Relaxed structures from a DFT study of an O vacancy near the interface of SiO2 on the polar faces of GaN

They can include metastable forms and reference structures, such as a clean host or a free molecule. Learned potentials proposed many of the starting structures, and made any amorphous part.

A reaction's end (Ga79H7N75O72Si33, charge +1), relaxed in r2SCAN:
266
Lattice="11.4786 0 0 -0.4415 11.4701 0 0.483 -0.349 25.1699" pbc="T T T"
N 2.306 8.868 0.436
N 8.459 7.225 0.521
N 4.595 11.137 0.611
N 9.381 4.205 0.708
N 6.249 4.902 0.749
N 3.223 5.755 0.724
N 0.118 6.504 0.722
N 5.412 8.032 0.695
N 1.893 0.485 0.843
N 10.712 9.587 0.829
N 10.314 1.209 0.912
N 7.198 1.947 0.904
N 1.01 3.491 0.853
N 7.722 10.376 0.85
N 4.112 2.744 0.97
Ga 4.073 9.369 1.22
Ga 8.014 5.454 1.272
Ga 1.881 7.085 1.267
Ga 10.255 7.759 1.258
Ga 7.198 8.57 1.332
Ga 1.033 10.112 1.314
Ga 6.76 0.135 1.391
Ga 3.72 0.905 1.355
Ga 8.978 2.454 1.441
Ga 2.763 4.018 1.44
Ga 11.122 4.762 1.365
Ga 4.998 6.223 1.376
Ga 0.566 1.725 1.499
Ga 5.881 3.209 1.53
Ga 9.456 10.91 1.499
N 4.092 9.34 3.226
N 3.679 0.913 3.338
N 11.146 4.747 3.327
N 8.058 5.519 3.265
N 4.987 6.279 3.321
N 1.897 7.069 3.256
N 10.25 7.799 3.251
N 7.19 8.559 3.288
N 1.022 10.093 3.283
N 6.753 0.143 3.355
N 0.584 1.701 3.423
N 8.952 2.462 3.398
N 5.869 3.215 3.447
N 2.766 4.001 3.376
N 9.418 10.867 3.426
Ga 3.216 5.794 3.95
Ga 0.119 6.546 3.907
Ga 8.507 7.284 3.941
Ga 5.413 8.072 3.924
Ga 2.348 8.838 3.929
Ga 10.743 9.562 3.948
Ga 1.911 0.399 3.963
Ga 10.289 1.193 4.024
Ga 7.191 1.923 4.013
Ga 4.083 2.703 4.002
Ga 0.999 3.498 3.998
Ga 9.374 4.266 3.967
Ga 6.317 5.023 3.986
Ga 7.636 10.337 3.975
Ga 4.544 11.101 3.962
N 1.896 0.402 5.923
N 0.997 3.486 5.935
N 9.37 4.272 5.925
N 6.308 5.029 5.941
N 3.231 5.786 5.902
N 0.125 6.545 5.888
N 8.505 7.299 5.911
N 5.428 8.071 5.904
N 2.353 8.847 5.899
N 10.747 9.575 5.909
N 7.637 10.343 5.939
N 4.548 11.109 5.937
N 10.288 1.185 5.977
N 7.175 1.937 5.958
N 4.077 2.716 5.958
Ga 3.652 0.915 6.55
Ga 8.944 2.478 6.533
Ga 11.148 4.755 6.534
Ga 1.905 7.057 6.505
Ga 10.267 7.81 6.545
Ga 9.417 10.841 6.546
Ga 6.759 0.149 6.569
Ga 0.597 1.695 6.561
Ga 5.858 3.243 6.55
Ga 2.751 4.018 6.554
Ga 8.056 5.536 6.605
Ga 4.984 6.296 6.578
Ga 7.189 8.565 6.574
Ga 4.114 9.327 6.572
Ga 1.017 10.099 6.566
N 1.927 7.059 8.44
N 6.77 0.158 8.546
N 3.645 0.921 8.512
N 0.611 1.69 8.526
N 8.929 2.482 8.467
N 5.845 3.258 8.505
N 2.724 4.032 8.502
N 11.142 4.734 8.487
N 10.254 7.814 8.511
N 9.438 10.833 8.508
N 8.038 5.541 8.586
N 4.992 6.3 8.553
N 7.199 8.575 8.55
N 4.131 9.326 8.562
N 1.019 10.107 8.55
Ga 10.272 1.2 9.01
Ga 0.157 6.54 9.006
Ga 7.172 1.986 9.102
Ga 4.053 2.75 9.056
Ga 9.376 4.244 9.142
Ga 2.331 8.808 9.136
Ga 4.541 11.143 9.103
Ga 1.905 0.41 9.21
Ga 0.983 3.483 9.181
Ga 6.267 5.012 9.243
Ga 3.217 5.793 9.183
Ga 8.504 7.318 9.241
Ga 5.473 8.048 9.229
Ga 10.753 9.559 9.199
Ga 7.683 10.347 9.165
N 10.243 1.22 10.894
N 3.995 2.776 10.95
N 0.218 6.542 10.877
N 7.133 2.001 11.064
N 9.355 4.227 11.092
N 3.23 5.783 11.114
N 2.364 8.812 11.09
N 7.744 10.395 11.139
N 4.541 11.16 11.115
N 0.914 3.455 11.216
N 10.792 9.507 11.244
N 1.931 0.414 11.281
N 6.218 4.986 11.266
N 8.487 7.33 11.258
N 5.502 8.084 11.278
Ga 6.807 0.198 11.544
Ga 4.114 9.343 11.465
Ga 11.113 4.859 11.613
Ga 9.56 10.938 11.647
Ga 3.735 1.058 11.695
Ga 0.455 1.603 11.688
Ga 8.93 2.434 11.679
Ga 5.722 3.156 11.705
Ga 10.35 7.619 11.674
Ga 2.727 4.018 11.799
Ga 8.017 5.48 11.791
Ga 1.891 7.013 11.793
Ga 1.09 10.045 11.918
Ga 4.913 6.292 11.973
Ga 7.255 8.694 12.073
O 10.644 6.028 13.077
O 10.999 0.328 13.171
O 4.942 2.025 13.206
H 2.783 3.905 13.322
H 1.687 6.928 13.302
O 6.738 -0.103 13.397
O 8.869 1.865 13.421
O 8.182 5.299 13.583
O 1.446 9.726 13.663
O 4.815 6.406 13.806
H 6.396 0.626 13.949
Si 9.833 0.852 14.224
Si 9.621 5.534 14.249
Si 7.139 10.156 14.278
O 8.543 10.947 14.622
Si 4.956 2.412 14.81
O 6.041 3.624 14.901
O 10.146 4.169 14.916
Si 2.352 9.445 14.947
O 3.554 10.568 14.926
O 3.102 8.014 14.969
Si 3.919 6.626 15.137
O 2.847 5.392 15.29
O 9.645 6.761 15.31
O 3.514 2.808 15.39
O 10.522 1.604 15.475
O 6.096 10.112 15.535
O 5.538 1.086 15.572
O 0.981 3.403 15.65
Si 10.884 3.135 15.915
Si 2.48 3.952 15.932
Si 4.757 10.983 15.928
O 7.371 5.813 16.055
Si 6.774 4.29 16.193
O 1.515 9.591 16.305
O 4.777 6.736 16.55
Si 8.533 6.899 16.464
O 8.188 8.49 16.6
O 7.901 3.256 16.696
O 10.471 9.87 16.846
O 5.62 4.402 17.328
O 10.353 3.322 17.448
O 2.582 4.086 17.511
Si 0.466 9.589 17.509
Si 8.993 9.626 17.473
O 4.312 10.778 17.45
O 8.038 10.928 17.644
Si 5.256 5.895 17.88
O 9.11 6.468 17.903
Si 8.828 3.17 18.039
O 0.496 8.158 18.289
O 0.886 10.791 18.526
O 6.59 6.393 18.705
O 8.596 1.776 18.799
Si 2.711 4.84 18.92
O 4.036 5.782 18.922
Si 4.868 -0.185 19.003
Si 7.989 0.292 18.975
O 9.336 9.17 18.99
O 6.399 0.301 19.142
O 8.358 4.33 19.076
Si 8.126 5.939 19.088
O 3.946 1.133 19.214
O 1.426 5.786 19.183
Si 0.973 7.289 19.581
O 2.865 3.627 19.95
O 4.007 10.037 19.969
Si 1.173 -0.163 20.065
O 2.266 8.027 20.207
O 1.631 1.372 20.294
Si 3.111 2.069 20.268
Si 9.406 10.075 20.348
O 8.12 11.046 20.313
O 8.593 6.576 20.483
O 10.669 11.072 20.469
O 11.22 7.132 20.643
Si 2.862 9.354 20.922
O 1.661 10.429 21.043
Si 9.763 7.343 21.309
O 9.449 8.927 21.464
O 3.99 2.163 21.615
O 5.342 0.025 22.337
O 3.249 8.909 22.439
Si 4.843 1.478 22.789
O 9.67 6.756 22.838
O 5.73 8.968 23.413
O 6.063 2.243 23.546
O 4.918 4.468 23.516
O 11.069 4.598 23.546
O 1.126 7.662 23.508
O 9.779 2.237 23.625
O 8.369 4.426 23.637
O 2.329 5.054 23.565
O 1.121 1.194 23.726
O 6.979 6.571 23.66
O 7.794 -0.237 23.805
O 4.282 6.916 23.805
O 8.326 8.645 23.836
Si 2.305 8.707 23.768
Ga 5.607 10.708 23.788
O 9.918 10.659 23.825
O 3.698 1.076 23.936
Ga 0.765 5.912 23.93
O 1.684 10.217 23.859
Ga 6.608 4.008 23.964
Si 8.532 7.059 23.951
Ga 10.858 0.902 24.106
Si 9.796 3.778 24.05
Si 3.779 5.389 24.096
Si 5.74 7.567 24.093
Si 8.451 10.179 24.247
Si 2.324 0.298 24.251
H 7.653 1.566 25.047
H 1.503 3.093 24.999
H 11.136 9.357 24.982
H 4.667 2.417 25.124

A reaction's end (Ga79H7N75O72Si33, charge +1), relaxed in r2SCAN:
266
Lattice="11.4786 0 0 -0.4415 11.4701 0 0.483 -0.349 25.1699" pbc="T T T"
N 2.311 8.885 0.439
N 8.466 7.242 0.528
N 4.604 11.156 0.609
N 9.389 4.224 0.711
N 6.258 4.923 0.75
N 3.231 5.774 0.73
N 0.124 6.519 0.73
N 5.421 8.053 0.697
N 1.901 0.501 0.848
N 10.721 9.604 0.834
N 10.325 1.226 0.914
N 7.207 1.967 0.903
N 1.02 3.511 0.857
N 7.733 10.395 0.853
N 4.122 2.765 0.971
Ga 4.081 9.388 1.217
Ga 3.731 0.925 1.35
Ga 8.022 5.471 1.277
Ga 1.888 7.103 1.27
Ga 10.262 7.776 1.262
Ga 7.207 8.59 1.335
Ga 1.042 10.129 1.318
Ga 6.769 0.154 1.387
Ga 8.988 2.472 1.439
Ga 2.773 4.038 1.444
Ga 11.13 4.779 1.372
Ga 5.008 6.244 1.378
Ga 0.576 1.744 1.499
Ga 5.891 3.23 1.529
Ga 9.466 10.929 1.501
N 4.106 9.358 3.224
N 3.693 0.933 3.335
N 11.158 4.767 3.335
N 8.072 5.54 3.271
N 5.003 6.3 3.324
N 1.91 7.09 3.259
N 10.262 7.818 3.256
N 7.205 8.58 3.292
N 1.037 10.112 3.286
N 6.768 0.164 3.354
N 0.6 1.723 3.423
N 8.967 2.484 3.395
N 5.884 3.238 3.446
N 2.781 4.023 3.38
N 9.434 10.889 3.43
Ga 0.133 6.568 3.91
Ga 8.519 7.304 3.946
Ga 5.429 8.094 3.926
Ga 2.365 8.857 3.931
Ga 10.759 9.58 3.948
Ga 1.926 0.42 3.96
Ga 10.305 1.219 4.02
Ga 7.208 1.947 4.007
Ga 4.1 2.723 3.997
Ga 1.014 3.519 4
Ga 9.386 4.286 3.973
Ga 6.331 5.044 3.991
Ga 3.232 5.818 3.951
Ga 7.652 10.358 3.975
Ga 4.557 11.119 3.955
N 1.913 0.422 5.922
N 7.199 1.965 5.949
N 1.018 3.511 5.94
N 9.385 4.292 5.934
N 6.327 5.052 5.949
N 3.254 5.814 5.905
N 0.142 6.57 5.892
N 8.52 7.319 5.92
N 5.452 8.094 5.908
N 2.377 8.867 5.901
N 10.771 9.592 5.909
N 7.66 10.367 5.942
N 4.563 11.124 5.926
N 10.311 1.217 5.973
N 4.102 2.735 5.952
Ga 6.77 0.18 6.544
Ga 3.674 0.934 6.54
Ga 8.963 2.496 6.544
Ga 2.78 4.041 6.54
Ga 11.163 4.781 6.532
Ga 1.923 7.081 6.511
Ga 9.451 10.872 6.526
Ga 0.62 1.717 6.56
Ga 5.881 3.262 6.552
Ga 8.074 5.558 6.619
Ga 5.008 6.323 6.585
Ga 10.281 7.831 6.551
Ga 7.208 8.589 6.581
Ga 4.138 9.345 6.58
Ga 1.042 10.117 6.566
N 1.943 7.084 8.447
N 6.778 0.197 8.504
N 3.674 0.939 8.496
N 0.647 1.718 8.536
N 8.953 2.491 8.486
N 5.873 3.272 8.507
N 2.764 4.059 8.484
N 11.156 4.765 8.484
N 10.26 7.836 8.52
N 1.05 10.121 8.55
N 9.489 10.875 8.482
N 8.059 5.562 8.609
N 5.024 6.331 8.566
N 7.226 8.621 8.573
N 4.166 9.338 8.57
Ga 10.311 1.226 9.028
Ga 0.171 6.57 9.015
Ga 7.187 1.993 9.126
Ga 4.079 2.764 9.05
Ga 1.021 3.534 9.138
Ga 7.713 10.434 9.065
Ga 4.568 11.161 9.106
Ga 1.948 0.419 9.192
Ga 9.399 4.255 9.152
Ga 6.282 5.022 9.248
Ga 3.242 5.819 9.17
Ga 2.369 8.829 9.155
Ga 10.778 9.579 9.193
Ga 8.51 7.346 9.27
Ga 5.508 8.073 9.268
N 10.323 1.24 10.936
N 4.016 2.781 10.938
N 0.222 6.567 10.888
N 7.834 10.575 11.031
N 7.154 1.981 11.087
N 9.389 4.201 11.11
N 3.233 5.796 11.095
N 2.409 8.829 11.108
N 4.555 11.174 11.074
N 0.963 3.524 11.162
N 10.82 9.505 11.211
H 7.656 9.587 11.19
N 1.967 0.426 11.292
N 6.228 4.972 11.271
N 8.477 7.324 11.308
N 5.52 8.06 11.354
Ga 0.565 1.697 11.532
Ga 4.164 9.373 11.526
Ga 11.135 4.882 11.62
Ga 6.786 0.205 11.688
Ga 3.782 1.067 11.727
Ga 8.953 2.405 11.711
Ga 5.741 3.137 11.716
Ga 10.35 7.638 11.685
Ga 9.642 10.95 11.685
Ga 2.765 4.035 11.78
Ga 8.041 5.434 11.768
Ga 1.906 7.034 11.795
Ga 1.106 10.046 11.921
Ga 4.89 6.255 11.97
Ga 7.12 8.227 12.604
O 10.666 6.009 13.101
O 4.913 1.976 13.183
O 10.835 0.071 13.289
H 2.801 3.926 13.3
H 1.719 6.889 13.3
O 6.083 11.001 13.332
O 8.792 1.748 13.409
O 8.165 5.394 13.574
O 1.391 9.648 13.658
O 4.84 6.408 13.812
Si 9.723 0.745 14.272
Si 9.619 5.522 14.255
Si 6.952 10.197 14.396
Si 4.949 2.335 14.797
O 8.347 10.933 14.773
O 6.035 3.559 14.876
O 10.079 4.107 14.871
Si 2.303 9.406 14.949
O 3.45 10.575 14.937
O 3.107 7.998 14.969
Si 3.914 6.605 15.142
O 3.488 2.792 15.323
O 2.838 5.371 15.269
O 9.658 6.709 15.354
O 10.471 1.558 15.455
O 0.939 3.389 15.602
O 5.448 1.067 15.667
O 5.958 10.023 15.657
Si 10.844 3.09 15.879
Si 2.455 3.918 15.89
Si 4.646 10.975 15.956
O 7.368 5.74 16.056
Si 6.751 4.221 16.182
O 1.452 9.511 16.3
Si 8.516 6.836 16.484
O 4.77 6.695 16.553
O 8.146 8.42 16.61
O 7.87 3.186 16.699
O 10.42 9.825 16.849
O 5.588 4.345 17.305
O 10.324 3.281 17.419
O 2.546 4.04 17.474
Si 0.417 9.556 17.512
Si 8.941 9.57 17.471
O 4.173 10.745 17.473
O 7.987 10.867 17.646
Si 5.234 5.833 17.876
O 9.089 6.411 17.925
Si 8.806 3.109 18.032
O 0.455 8.142 18.319
O 0.841 10.775 18.508
O 6.567 6.315 18.716
O 8.577 1.714 18.793
Si 2.666 4.791 18.887
O 4.006 5.714 18.907
Si 4.808 -0.215 19.008
Si 7.939 0.24 18.967
O 9.285 9.114 18.989
O 6.347 0.258 19.113
O 8.344 4.264 19.08
O 1.391 5.752 19.142
Si 8.106 5.872 19.103
O 3.908 1.113 19.244
Si 0.95 7.246 19.583
O 2.783 3.584 19.929
O 3.962 10.015 19.992
Si 1.122 -0.209 20.058
O 2.259 7.956 20.215
O 1.598 1.313 20.336
Si 3.063 2.041 20.286
Si 9.356 10.031 20.337
O 8.059 10.99 20.311
O 10.61 11.042 20.443
O 8.577 6.512 20.499
O 11.207 7.081 20.655
Si 2.82 9.305 20.919
O 1.58 10.337 21.024
Si 9.746 7.303 21.308
O 9.423 8.886 21.456
O 3.953 2.178 21.627
O 5.34 0.047 22.331
O 3.229 8.896 22.44
Si 4.836 1.498 22.785
O 9.666 6.748 22.85
O 5.729 8.987 23.412
O 6.061 2.262 23.535
O 4.919 4.484 23.521
O 1.103 7.684 23.531
O 9.782 2.248 23.634
O 8.372 4.434 23.641
O 11.079 4.604 23.55
O 2.332 5.08 23.572
O 1.13 1.213 23.732
O 6.982 6.587 23.666
O 7.801 -0.222 23.806
O 4.29 6.933 23.812
Si 2.294 8.72 23.775
O 8.331 8.659 23.842
Ga 5.613 10.73 23.777
O 9.927 10.672 23.825
O 3.708 1.089 23.947
Ga 0.763 5.927 23.935
O 1.69 10.236 23.859
Ga 6.611 4.024 23.961
Si 8.535 7.073 23.959
Ga 10.867 0.915 24.106
Si 9.801 3.791 24.054
Si 3.784 5.409 24.101
Si 5.746 7.587 24.094
Si 8.459 10.195 24.248
Si 2.331 0.315 24.256
H 7.665 1.585 25.046
H 1.512 3.116 25.003
H 11.144 9.371 24.987
H 4.676 2.44 25.124

A reaction's end (Ga79H7N75O72Si33, charge +1), relaxed in r2SCAN:
266
Lattice="11.4786 0 0 -0.4415 11.4701 0 0.483 -0.349 25.1699" pbc="T T T"
N 2.298 8.858 0.439
N 8.454 7.211 0.516
N 4.59 11.124 0.604
N 9.377 4.191 0.704
N 6.245 4.891 0.749
N 3.219 5.743 0.718
N 0.113 6.489 0.719
N 5.407 8.022 0.688
N 1.006 3.477 0.85
N 10.704 9.571 0.83
N 7.717 10.364 0.848
N 1.883 0.469 0.851
N 10.31 1.196 0.909
N 7.193 1.934 0.9
N 4.107 2.732 0.969
Ga 4.068 9.358 1.214
Ga 3.714 0.892 1.345
Ga 8.01 5.441 1.267
Ga 1.876 7.071 1.262
Ga 10.249 7.743 1.253
Ga 7.194 8.558 1.325
Ga 1.024 10.098 1.317
Ga 6.753 0.122 1.383
Ga 8.973 2.439 1.436
Ga 2.759 4.005 1.433
Ga 11.118 4.747 1.359
Ga 4.994 6.213 1.37
Ga 0.559 1.712 1.5
Ga 5.876 3.195 1.525
Ga 9.45 10.898 1.494
N 1.895 7.053 3.25
N 10.247 7.782 3.249
N 4.088 9.325 3.222
N 6.749 0.127 3.349
N 3.675 0.897 3.332
N 11.144 4.729 3.322
N 8.056 5.502 3.262
N 4.984 6.263 3.316
N 7.187 8.543 3.284
N 1.018 10.076 3.283
N 0.58 1.684 3.424
N 8.949 2.443 3.393
N 5.866 3.197 3.442
N 2.763 3.984 3.37
N 9.414 10.852 3.422
Ga 3.212 5.777 3.941
Ga 0.117 6.528 3.897
Ga 8.504 7.267 3.934
Ga 5.41 8.056 3.917
Ga 2.345 8.822 3.924
Ga 10.739 9.546 3.943
Ga 1.909 0.383 3.96
Ga 10.286 1.176 4.022
Ga 7.188 1.906 4.008
Ga 4.08 2.685 3.996
Ga 0.997 3.481 3.993
Ga 9.373 4.245 3.959
Ga 6.313 5.003 3.976
Ga 7.633 10.321 3.968
Ga 4.541 11.086 3.954
N 1.895 0.383 5.921
N 0.998 3.464 5.931
N 9.371 4.245 5.918
N 6.304 5.003 5.93
N 3.228 5.765 5.893
N 0.128 6.523 5.878
N 8.505 7.278 5.908
N 5.426 8.052 5.902
N 2.349 8.829 5.893
N 10.747 9.559 5.904
N 7.636 10.324 5.935
N 4.546 11.092 5.928
N 10.286 1.164 5.977
N 7.175 1.916 5.952
N 4.077 2.696 5.953
Ga 3.651 0.896 6.548
Ga 8.94 2.453 6.535
Ga 5.857 3.217 6.55
Ga 2.752 3.997 6.549
Ga 11.148 4.733 6.524
Ga 1.907 7.039 6.497
Ga 10.275 7.79 6.526
Ga 9.417 10.821 6.541
Ga 6.755 0.13 6.563
Ga 0.596 1.674 6.559
Ga 8.054 5.506 6.583
Ga 4.982 6.27 6.56
Ga 7.188 8.548 6.562
Ga 4.109 9.314 6.561
Ga 1.017 10.082 6.566
N 1.935 7.042 8.431
N 6.769 0.134 8.537
N 3.647 0.899 8.508
N 0.611 1.666 8.527
N 8.925 2.449 8.472
N 5.848 3.225 8.505
N 2.724 4.009 8.497
N 11.143 4.712 8.476
N 4.991 6.267 8.535
N 10.272 7.793 8.491
N 4.126 9.315 8.549
N 9.438 10.808 8.507
N 8.036 5.5 8.561
N 7.202 8.554 8.555
N 1.018 10.088 8.553
Ga 10.276 1.174 9.014
Ga 0.169 6.514 8.994
Ga 7.168 1.949 9.127
Ga 4.052 2.726 9.06
Ga 9.38 4.213 9.128
Ga 2.333 8.79 9.137
Ga 4.545 11.131 9.119
Ga 1.913 0.392 9.217
Ga 0.984 3.461 9.173
Ga 6.265 4.979 9.234
Ga 3.217 5.769 9.175
Ga 8.529 7.269 9.164
Ga 5.447 8.021 9.171
Ga 10.754 9.538 9.201
Ga 7.68 10.348 9.151
N 10.243 1.182 10.9
N 3.992 2.757 10.948
N 0.236 6.514 10.863
N 7.132 1.952 11.085
N 9.363 4.199 11.078
N 3.236 5.767 11.103
N 2.375 8.793 11.092
N 4.538 11.151 11.11
N 0.911 3.435 11.206
N 8.527 7.259 11.182
N 5.477 8.051 11.239
N 7.752 10.366 11.156
N 1.934 0.401 11.288
N 6.219 4.952 11.255
N 10.797 9.478 11.251
Ga 4.116 9.35 11.48
Ga 11.115 4.84 11.605
Ga 6.786 0.17 11.698
Ga 3.746 1.049 11.741
Ga 0.457 1.587 11.677
Ga 8.928 2.409 11.669
Ga 5.721 3.116 11.726
Ga 10.379 7.59 11.673
Ga 7.263 8.598 11.675
Ga 9.573 10.911 11.685
Ga 2.727 3.999 11.793
Ga 8.018 5.427 11.769
Ga 1.902 6.994 11.791
Ga 1.102 10.03 11.922
Ga 4.913 6.247 11.974
O 10.629 6.051 13.054
O 10.951 0.295 13.202
O 4.897 2.033 13.208
H 2.752 3.944 13.317
H 1.685 6.927 13.299
O 8.907 1.948 13.429
O 6.168 11.238 13.43
O 8.17 5.352 13.562
O 1.456 9.753 13.667
O 4.835 6.413 13.796
H 7.341 9.064 13.797
Si 9.602 5.588 14.243
Si 9.834 0.926 14.254
Si 7.036 10.439 14.489
Si 4.953 2.432 14.811
O 8.493 11.105 14.757
O 6.055 3.642 14.87
O 10.122 4.242 14.943
O 3.177 8.087 14.911
Si 2.371 9.49 14.952
O 3.52 10.655 14.967
Si 3.946 6.68 15.129
O 3.499 2.909 15.323
O 2.839 5.486 15.309
O 9.623 6.838 15.275
O 10.584 1.684 15.46
O 5.43 1.202 15.74
O 0.974 3.526 15.669
O 6.06 10.248 15.756
Si 10.89 3.216 15.93
Si 2.492 4.029 15.929
O 7.388 5.829 16.036
Si 4.679 11.1 16.011
Si 6.777 4.307 16.17
O 1.521 9.554 16.308
O 4.802 6.791 16.539
Si 8.531 6.932 16.457
O 8.182 8.517 16.634
O 7.897 3.275 16.698
O 10.489 9.868 16.859
O 5.62 4.441 17.299
O 10.344 3.357 17.462
O 2.627 4.113 17.512
Si 0.484 9.593 17.521
Si 9.013 9.641 17.495
O 4.176 10.822 17.51
O 8.096 10.963 17.668
Si 5.272 5.933 17.863
O 9.129 6.475 17.882
Si 8.816 3.193 18.045
O 0.508 8.171 18.315
O 0.904 10.803 18.531
O 6.609 6.429 18.683
O 8.578 1.806 18.817
Si 2.74 4.866 18.922
O 4.06 5.817 18.916
Si 4.859 -0.169 19.046
Si 8 0.308 18.987
O 9.352 9.178 19.012
O 6.408 0.273 19.12
O 8.35 4.356 19.081
Si 8.139 5.966 19.073
O 1.45 5.804 19.188
O 3.983 1.17 19.303
Si 0.987 7.299 19.601
O 2.885 3.66 19.964
O 4.021 10.049 20.017
Si 1.183 -0.14 20.067
O 2.271 8.04 20.242
O 1.63 1.399 20.296
Si 3.107 2.105 20.309
O 8.13 11.065 20.331
Si 9.417 10.093 20.362
O 8.602 6.609 20.468
O 10.678 11.094 20.472
O 11.232 7.13 20.659
Si 2.863 9.372 20.948
O 1.666 10.455 21.056
Si 9.772 7.357 21.309
O 9.472 8.943 21.48
O 3.94 2.202 21.687
O 5.349 0.047 22.324
O 3.244 8.934 22.471
Si 4.828 1.48 22.81
O 9.666 6.751 22.832
O 5.731 8.962 23.403
O 4.923 4.475 23.504
O 11.065 4.585 23.542
O 1.122 7.646 23.507
O 6.044 2.239 23.579
O 9.772 2.226 23.622
O 8.365 4.419 23.636
O 2.327 5.04 23.561
O 1.12 1.19 23.73
O 6.973 6.562 23.655
O 7.787 -0.246 23.804
O 4.273 6.914 23.802
O 8.319 8.634 23.835
Si 2.288 8.701 23.78
Ga 5.599 10.703 23.77
O 9.912 10.651 23.825
Ga 0.761 5.897 23.924
Si 8.527 7.048 23.945
O 1.635 10.198 23.877
O 3.702 1.024 23.957
Si 9.791 3.766 24.046
Ga 6.605 4.006 23.965
Ga 10.854 0.893 24.102
Si 3.777 5.384 24.088
Si 5.734 7.561 24.084
Si 8.445 10.17 24.244
Si 2.309 0.277 24.259
H 7.646 1.554 25.043
H 1.498 3.073 24.996
H 11.132 9.343 24.982
H 4.676 2.408 25.124
